Relaxed point defects in La2BiCuS5 (Pnma)

Each is one defect in a periodic cell, named by the atoms that it adds and removes. Nearby atoms may have rearranged, and its site needn't be the most stable one. Unless it was free, the lattice is the bulk crystal's, which may come from another functional.

Cu in place of one La atom (Bi12Cu13La23S60, charge -1, atomic moments summing to 0.8 μB), loosely relaxed in r2SCAN:
108
Lattice="0 -11.9939 0 -12.0602 0 0 0 0 -17.0747" pbc="T T T"
Cu -1.052 -11.004 -17.023
Cu -1.172 -7.023 -17.03
Cu -1.172 -3.031 -17.03
S -4.676 -10.993 -16.594
S -4.768 -6.99 -16.568
S -4.771 -3.003 -16.566
S -1.027 -8.967 -15.856
S -1.039 -1.059 -15.872
S -1.038 -5.015 -15.814
La -7.398 -10.993 -15.533
La -7.575 -6.991 -15.413
La -7.582 -2.996 -15.411
S -9.718 -9.019 -15.22
S -9.787 -4.997 -15.179
S -9.723 -0.964 -15.208
Bi -3.627 -5 -14.773
Bi -3.545 -9.013 -14.723
Bi -3.544 -0.988 -14.727
Cu -10.041 -10.98 -14.178
La -11.686 -7.119 -14.095
La -11.684 -2.887 -14.104
S -6.152 -8.975 -13.692
S -6.181 -4.999 -13.65
S -6.153 -1.023 -13.691
S -2.889 -6.992 -13.079
S -2.884 -3.005 -13.081
S -3.065 -10.997 -13.001
S -8.909 -7.016 -12.519
S -8.9 -2.986 -12.514
S -8.699 -10.997 -12.362
S -0.143 -5.002 -11.986
S -0.169 -8.963 -11.906
S -0.166 -1.044 -11.908
La -5.656 -10.996 -11.521
La -5.638 -7.006 -11.508
La -5.636 -2.992 -11.511
Bi -9.683 -5 -10.897
Bi -9.729 -8.985 -10.844
Bi -9.727 -1.019 -10.846
S -3.755 -8.978 -10.402
S -3.756 -5.001 -10.418
S -3.755 -1.021 -10.403
La -1.537 -10.997 -10.3
La -1.535 -7.005 -10.202
La -1.536 -2.998 -10.202
S -7.078 -8.984 -9.775
S -7.079 -4.998 -9.794
S -7.075 -1.012 -9.773
S -10.822 -10.998 -9.049
S -10.8 -6.983 -9.036
S -10.801 -3.017 -9.036
Cu -7.13 -10.994 -8.577
Cu -7.133 -6.99 -8.579
Cu -7.133 -3.004 -8.579
Cu -4.978 -8.997 -8.492
Cu -4.969 -4.999 -8.495
Cu -4.975 -1 -8.493
S -1.305 -9.006 -7.994
S -1.307 -4.999 -7.973
S -1.309 -0.994 -7.997
S -5.012 -10.995 -7.264
S -5.008 -6.995 -7.263
S -5.01 -3.002 -7.264
La -10.56 -8.994 -6.875
La -10.547 -4.998 -6.866
La -10.565 -1.002 -6.873
S -8.353 -10.994 -6.662
S -8.344 -6.997 -6.654
S -8.344 -2.998 -6.654
Bi -2.429 -10.995 -6.225
Bi -2.438 -7 -6.205
Bi -2.439 -2.993 -6.204
La -6.468 -8.995 -5.586
La -6.454 -5 -5.583
La -6.467 -0.998 -5.585
S -11.956 -10.992 -5.096
S -11.954 -6.996 -5.092
S -11.956 -2.997 -5.092
S -3.196 -9.003 -4.537
S -3.203 -4.998 -4.55
S -3.193 -0.992 -4.534
S -9.232 -8.997 -4
S -9.216 -4.997 -4.002
S -9.227 -0.997 -4.005
S -5.931 -6.997 -3.451
S -5.929 -2.998 -3.457
S -5.931 -10.992 -3.441
La -0.436 -8.99 -2.957
La -0.434 -4.994 -2.952
La -0.435 -1.002 -2.955
Bi -8.455 -10.995 -2.351
Bi -8.467 -6.991 -2.338
Bi -8.466 -3.001 -2.338
S -2.283 -10.995 -1.892
S -2.318 -6.975 -1.913
S -2.319 -3.023 -1.915
La -4.485 -8.986 -1.673
La -4.534 -4.997 -1.665
La -4.49 -1.017 -1.674
S -11.042 -6.996 -1.253
S -11.044 -10.99 -1.244
S -11.04 -2.987 -1.25
S -7.279 -8.992 -0.586
S -7.343 -4.998 -0.553
S -7.282 -1.002 -0.583
Cu -10.988 -9.001 -0.023
Cu -10.993 -4.989 -0.033
Cu -10.981 -0.973 -0.017

Cu in place of one Bi atom (Bi11Cu13La24S60, charge -2), relaxed in r2SCAN:
108
Lattice="0 -11.9939 0 -12.0602 0 0 0 0 -17.0747" pbc="T T T"
Cu -1.073 -7.007 -17.034
Cu -1.073 -2.992 -17.033
S -4.742 -10.991 -16.552
S -4.699 -6.982 -16.53
S -4.698 -3.01 -16.527
S -1.014 -9.002 -15.806
S -1.024 -4.999 -15.806
S -1.012 -0.996 -15.807
La -7.573 -10.995 -15.633
La -7.517 -6.997 -15.471
La -7.514 -2.997 -15.472
S -9.745 -8.987 -15.198
S -9.747 -4.998 -15.205
S -9.743 -1.01 -15.197
Bi -3.606 -8.993 -14.744
Bi -3.61 -4.997 -14.74
Bi -3.604 -1.002 -14.746
La -11.607 -11 -14.128
La -11.618 -7.004 -14.119
La -11.617 -3 -14.12
S -6.16 -9 -13.666
S -6.157 -0.997 -13.666
S -6.146 -4.998 -13.638
S -2.885 -10.995 -13.069
S -2.879 -7.007 -13.063
S -2.877 -2.985 -13.063
S -8.908 -10.995 -12.536
S -8.902 -6.999 -12.534
S -8.901 -2.998 -12.535
S -0.133 -9 -11.978
S -0.133 -4.998 -11.973
S -0.133 -1 -11.976
La -5.626 -10.994 -11.552
La -5.607 -7.005 -11.524
La -5.606 -2.991 -11.524
Bi -9.655 -9.003 -10.869
Bi -9.649 -5 -10.865
Bi -9.654 -0.993 -10.87
S -3.737 -9.004 -10.4
S -3.731 -4.998 -10.406
S -3.736 -0.992 -10.4
La -1.531 -10.996 -10.194
La -1.529 -6.998 -10.187
La -1.531 -3 -10.187
S -7.057 -8.996 -9.827
S -7.051 -4.997 -9.824
S -7.057 -1 -9.827
S -10.801 -10.996 -9.069
S -10.792 -6.992 -9.067
S -10.792 -3.002 -9.067
Cu -7.101 -10.995 -8.602
Cu -7.102 -6.998 -8.592
Cu -7.102 -2.997 -8.592
Cu -4.964 -8.997 -8.482
Cu -4.956 -4.997 -8.486
Cu -4.964 -0.998 -8.483
S -1.282 -8.993 -8.009
S -1.286 -4.997 -7.999
S -1.284 -1.003 -8.009
S -5.033 -10.994 -7.253
S -5.019 -6.998 -7.256
S -5.02 -2.995 -7.255
La -10.539 -8.984 -6.85
La -10.539 -4.995 -6.854
La -10.545 -1.009 -6.846
S -8.356 -10.995 -6.711
S -8.343 -7.003 -6.689
S -8.342 -2.991 -6.688
Bi -2.438 -10.993 -6.189
Bi -2.429 -7.007 -6.191
Bi -2.428 -2.986 -6.19
La -6.508 -5.001 -5.573
La -6.496 -9.021 -5.519
La -6.501 -0.976 -5.522
S -11.952 -10.991 -5.114
S -11.947 -6.992 -5.092
S -11.948 -3 -5.092
S -3.186 -9.003 -4.541
S -3.172 -4.997 -4.528
S -3.192 -0.99 -4.544
S -9.256 -9.062 -3.997
S -9.206 -4.996 -4.022
S -9.255 -0.931 -3.997
Cu -8.259 -10.994 -3.434
S -5.99 -10.996 -3.404
S -5.905 -6.992 -3.441
S -5.909 -3 -3.448
La -0.419 -4.992 -2.957
La -0.356 -9.027 -2.931
La -0.357 -0.961 -2.933
Bi -8.455 -7.097 -2.37
Bi -8.455 -2.896 -2.367
S -2.283 -10.995 -1.858
S -2.296 -7.002 -1.878
S -2.294 -2.99 -1.878
La -4.538 -9.016 -1.676
La -4.506 -4.992 -1.65
La -4.54 -0.981 -1.675
S -10.9 -10.99 -1.31
S -11.024 -6.993 -1.245
S -11.023 -2.993 -1.243
S -7.295 -8.926 -0.535
S -7.293 -5 -0.531
S -7.295 -1.07 -0.533
Cu -0.846 -10.995 -0.062
Cu -10.891 -9.025 -0.078
Cu -10.882 -0.957 -0.082
Cu -10.97 -4.994 -0.044

Cu in place of one Bi atom (Bi11Cu13La24S60, charge -1, atomic moments summing to 0.8 μB), loosely relaxed in r2SCAN:
108
Lattice="0 -11.9939 0 -12.0602 0 0 0 0 -17.0747" pbc="T T T"
Cu -1.081 -7.006 -17.038
Cu -1.081 -2.992 -17.037
S -4.742 -10.991 -16.564
S -4.697 -6.978 -16.533
S -4.701 -3.021 -16.53
S -1.008 -9.002 -15.825
S -1.017 -4.999 -15.812
S -1.005 -0.993 -15.821
La -7.579 -10.993 -15.629
La -7.522 -6.986 -15.473
La -7.522 -3.002 -15.472
S -9.752 -8.984 -15.188
S -9.746 -4.996 -15.197
S -9.75 -1.007 -15.191
Bi -3.621 -8.994 -14.74
Bi -3.604 -4.998 -14.74
Bi -3.613 -1.003 -14.743
La -11.6 -10.997 -14.106
La -11.612 -6.99 -14.111
La -11.613 -3.007 -14.115
S -6.138 -9.003 -13.671
S -6.138 -0.993 -13.669
S -6.132 -4.998 -13.633
S -2.852 -10.995 -13.082
S -2.846 -7.016 -13.072
S -2.85 -2.98 -13.071
S -8.884 -10.995 -12.544
S -8.889 -7.001 -12.537
S -8.887 -2.995 -12.536
S -0.117 -8.996 -11.977
S -0.119 -4.998 -11.975
S -0.118 -1.002 -11.977
La -5.613 -10.996 -11.528
La -5.598 -6.999 -11.509
La -5.602 -2.998 -11.509
Bi -9.636 -9.006 -10.867
Bi -9.634 -4.998 -10.864
Bi -9.636 -0.99 -10.867
S -3.726 -9.002 -10.405
S -3.724 -4.999 -10.408
S -3.727 -0.994 -10.405
La -1.52 -10.994 -10.19
La -1.52 -6.995 -10.185
La -1.523 -3.004 -10.185
S -7.049 -8.994 -9.822
S -7.051 -4.999 -9.813
S -7.051 -0.999 -9.82
S -10.791 -10.995 -9.063
S -10.782 -6.993 -9.068
S -10.785 -3.001 -9.069
Cu -7.102 -10.994 -8.602
Cu -7.105 -6.999 -8.587
Cu -7.103 -2.999 -8.59
Cu -4.956 -8.994 -8.487
Cu -4.949 -4.997 -8.486
Cu -4.956 -0.999 -8.486
S -1.28 -8.989 -8.007
S -1.281 -4.999 -8.001
S -1.282 -1.005 -8.008
S -5.02 -10.994 -7.263
S -5.015 -6.997 -7.259
S -5.015 -2.996 -7.259
La -10.536 -4.996 -6.855
La -10.539 -8.983 -6.845
La -10.54 -1.01 -6.845
S -8.346 -10.992 -6.701
S -8.336 -7.003 -6.675
S -8.336 -2.995 -6.68
Bi -2.438 -10.994 -6.196
Bi -2.43 -7 -6.194
Bi -2.431 -2.992 -6.194
La -6.496 -4.997 -5.576
La -6.479 -9.022 -5.537
La -6.486 -0.972 -5.534
S -11.959 -10.992 -5.125
S -11.952 -6.985 -5.101
S -11.953 -3.007 -5.1
S -3.166 -8.999 -4.532
S -3.162 -4.997 -4.528
S -3.162 -0.994 -4.53
S -9.283 -9.056 -3.972
S -9.215 -4.995 -4.001
S -9.273 -0.941 -3.986
Cu -8.268 -10.993 -3.511
S -5.915 -3 -3.45
S -6.008 -10.993 -3.398
S -5.92 -6.996 -3.445
La -0.364 -9.012 -2.965
La -0.408 -4.994 -2.963
La -0.362 -0.979 -2.964
Bi -8.464 -7.091 -2.364
Bi -8.463 -2.897 -2.366
S -2.3 -10.996 -1.892
S -2.297 -7.007 -1.885
S -2.298 -2.988 -1.883
La -4.556 -9.007 -1.677
La -4.502 -4.998 -1.667
La -4.557 -0.996 -1.676
S -10.991 -10.988 -1.255
S -11.032 -6.998 -1.234
S -11.03 -2.992 -1.24
S -7.296 -5 -0.555
S -7.308 -8.933 -0.539
S -7.303 -1.059 -0.536
Cu -0.972 -10.994 -0.044
Cu -10.96 -9.031 -0.034
Cu -10.967 -4.995 -0.035
Cu -10.941 -0.956 -0.046

Bi in place of one S atom (Bi13Cu12La24S59, charge -1), relaxed in r2SCAN:
108
Lattice="0 -11.9939 0 -12.0602 0 0 0 0 -17.0747" pbc="T T T"
Cu -10.983 -8.604 -16.978
Cu -1.095 -6.996 -17.021
Cu -1.082 -3.01 -17.026
Cu -10.985 -1.382 -16.979
Cu -1.458 -11 -16.871
S -4.744 -10.994 -16.522
S -4.754 -6.989 -16.523
S -4.752 -3.006 -16.523
S -1.084 -8.968 -15.763
S -1.034 -5.002 -15.81
S -1.083 -1.036 -15.765
La -7.588 -10.995 -15.473
La -7.558 -6.982 -15.428
La -7.557 -3.013 -15.428
S -9.768 -4.998 -15.2
S -9.745 -8.905 -15.116
S -9.745 -1.094 -15.115
Bi -3.653 -8.977 -14.705
Bi -3.63 -4.997 -14.742
Bi -3.652 -1.02 -14.706
La -11.626 -11 -14.204
La -11.655 -6.987 -14.087
La -11.654 -3.017 -14.088
S -6.198 -8.996 -13.637
S -6.164 -5 -13.639
S -6.196 -1 -13.636
S -2.903 -10.995 -13.058
S -2.901 -6.985 -13.042
S -2.902 -3.01 -13.041
S -8.909 -10.997 -12.566
S -8.878 -6.968 -12.507
S -8.874 -3.03 -12.505
S -0.134 -9.012 -11.993
S -0.127 -4.999 -11.954
S -0.133 -0.989 -11.993
La -5.618 -10.992 -11.514
La -5.614 -6.996 -11.505
La -5.615 -3 -11.505
Bi -9.654 -8.999 -10.888
Bi -9.654 -0.999 -10.888
Bi -9.63 -4.999 -10.847
S -3.73 -8.997 -10.412
S -3.727 -4.999 -10.401
S -3.731 -0.998 -10.413
La -1.52 -10.997 -10.221
La -1.524 -7.003 -10.203
La -1.526 -2.995 -10.201
S -7.064 -8.998 -9.815
S -7.048 -4.998 -9.806
S -7.064 -0.997 -9.815
S -10.77 -10.995 -9.081
S -10.78 -7.026 -9.07
S -10.781 -2.973 -9.069
Cu -7.102 -10.994 -8.592
Cu -7.103 -6.999 -8.596
Cu -7.103 -2.996 -8.596
Cu -4.953 -8.994 -8.5
Cu -4.943 -4.998 -8.487
Cu -4.953 -1.002 -8.5
S -1.267 -9.009 -8.02
S -1.245 -5 -8.044
S -1.267 -0.987 -8.02
S -4.983 -10.994 -7.294
S -4.988 -6.999 -7.281
S -4.99 -2.997 -7.281
La -10.51 -8.998 -6.873
La -10.503 -4.998 -6.904
La -10.509 -0.998 -6.874
S -8.309 -10.995 -6.674
S -8.311 -6.992 -6.686
S -8.312 -3.006 -6.686
Bi -2.385 -10.994 -6.219
Bi -2.388 -6.991 -6.231
Bi -2.39 -3.004 -6.231
La -6.419 -9.008 -5.567
La -6.435 -5.001 -5.58
La -6.42 -0.992 -5.569
S -11.916 -10.995 -5.109
S -11.905 -6.966 -5.146
S -11.908 -3.029 -5.147
S -3.119 -8.967 -4.563
S -3.163 -4.998 -4.561
S -3.118 -1.029 -4.563
S -9.133 -8.97 -4.059
S -9.135 -1.027 -4.058
S -9.123 -4.999 -4.046
S -5.702 -10.996 -3.526
S -5.881 -6.995 -3.439
S -5.88 -3.002 -3.441
La -0.45 -8.94 -3.006
La -0.476 -4.995 -3.002
La -0.448 -1.052 -3.005
Bi -8.407 -10.995 -2.357
Bi -8.437 -7.006 -2.37
Bi -8.434 -2.991 -2.371
S -2.324 -10.996 -1.877
S -2.33 -6.983 -1.856
S -2.327 -3.016 -1.854
La -4.491 -9.017 -1.674
La -4.49 -0.982 -1.674
La -4.529 -5 -1.643
S -11.044 -6.895 -1.36
S -11.038 -3.095 -1.361
Bi -10.993 -10.991 -1.01
S -7.279 -8.995 -0.538
S -7.312 -5 -0.537
S -7.279 -1.005 -0.538
Cu -10.983 -4.996 -0.045

Bi in place of one Cu atom (Bi13Cu11La24S60, charge +2), relaxed in r2SCAN:
108
Lattice="0 -11.9939 0 -12.0602 0 0 0 0 -17.0747" pbc="T T T"
Cu -1.093 -7.008 -17.054
Cu -1.093 -2.996 -17.053
Cu -1.092 -10.998 -17.045
S -4.747 -10.994 -16.52
S -4.747 -7.001 -16.528
S -4.747 -2.991 -16.527
S -1.037 -9.002 -15.833
S -1.045 -5.002 -15.85
S -1.037 -1 -15.834
La -7.553 -10.994 -15.41
La -7.564 -6.998 -15.435
La -7.563 -2.994 -15.436
S -9.762 -9.002 -15.203
S -9.767 -4.997 -15.229
S -9.761 -0.994 -15.203
Bi -3.609 -8.985 -14.763
Bi -3.598 -4.998 -14.768
Bi -3.608 -1.011 -14.764
La -11.629 -10.998 -14.161
La -11.668 -6.986 -14.143
La -11.667 -3.016 -14.143
S -6.153 -4.999 -13.67
S -6.139 -8.983 -13.641
S -6.139 -1.015 -13.642
S -2.863 -10.994 -13.075
S -2.805 -6.989 -13.094
S -2.804 -3.006 -13.094
S -8.991 -6.944 -12.63
S -8.99 -3.054 -12.63
S -8.834 -10.996 -12.517
S -0.135 -9.019 -11.986
S -0.12 -4.999 -11.958
S -0.135 -0.98 -11.987
La -5.481 -10.995 -11.613
La -5.452 -6.94 -11.575
La -5.45 -3.056 -11.577
Bi -9.669 -8.88 -11.018
Bi -9.669 -1.119 -11.018
Bi -9.657 -4.999 -10.853
S -3.684 -9.005 -10.403
S -3.645 -4.999 -10.366
S -3.683 -0.992 -10.404
La -1.537 -10.998 -10.224
La -1.466 -6.994 -10.174
La -1.465 -3.006 -10.174
S -7.008 -8.716 -9.957
S -7.008 -1.278 -9.966
S -7.01 -4.996 -9.909
S -10.742 -7.004 -9.059
S -10.742 -2.994 -9.06
S -10.461 -10.996 -8.934
Bi -7.729 -10.994 -8.663
Cu -7.096 -6.863 -8.563
Cu -7.093 -3.123 -8.567
Cu -4.957 -8.942 -8.518
Cu -4.957 -4.998 -8.498
Cu -4.96 -1.059 -8.522
S -1.209 -9.048 -8.028
S -1.226 -4.998 -7.98
S -1.208 -0.95 -8.027
S -5.144 -10.996 -7.366
S -4.992 -6.987 -7.265
S -4.991 -3.009 -7.266
La -10.504 -4.997 -6.861
La -10.585 -8.938 -6.753
La -10.585 -1.058 -6.752
S -8.301 -2.969 -6.65
S -8.303 -7.025 -6.647
S -8.429 -10.994 -6.19
Bi -2.439 -10.995 -6.225
Bi -2.417 -6.984 -6.215
Bi -2.415 -3.012 -6.214
La -6.448 -4.997 -5.552
La -6.346 -8.943 -5.462
La -6.344 -1.053 -5.462
S -12.041 -10.995 -5.087
S -11.956 -6.981 -5.074
S -11.955 -3.015 -5.075
S -3.238 -8.998 -4.581
S -3.175 -4.999 -4.571
S -3.241 -1 -4.582
S -9.19 -5 -3.999
S -9.235 -8.969 -3.939
S -9.233 -1.03 -3.94
S -5.898 -10.994 -3.393
S -5.899 -6.977 -3.394
S -5.9 -3.019 -3.395
La -0.438 -8.987 -2.922
La -0.431 -4.996 -2.941
La -0.438 -1.005 -2.922
Bi -8.455 -10.997 -2.291
Bi -8.461 -6.981 -2.306
Bi -8.461 -3.02 -2.306
S -2.318 -10.997 -1.884
S -2.321 -7.002 -1.89
S -2.321 -2.997 -1.89
La -4.508 -9.004 -1.627
La -4.503 -5 -1.632
La -4.51 -0.998 -1.628
S -11.036 -10.994 -1.26
S -11.037 -6.995 -1.26
S -11.037 -2.998 -1.26
S -7.308 -9.005 -0.527
S -7.286 -5 -0.514
S -7.309 -0.997 -0.528
Cu -10.982 -4.997 -0.058
Cu -10.977 -8.994 -0.044
Cu -10.976 -0.998 -0.044
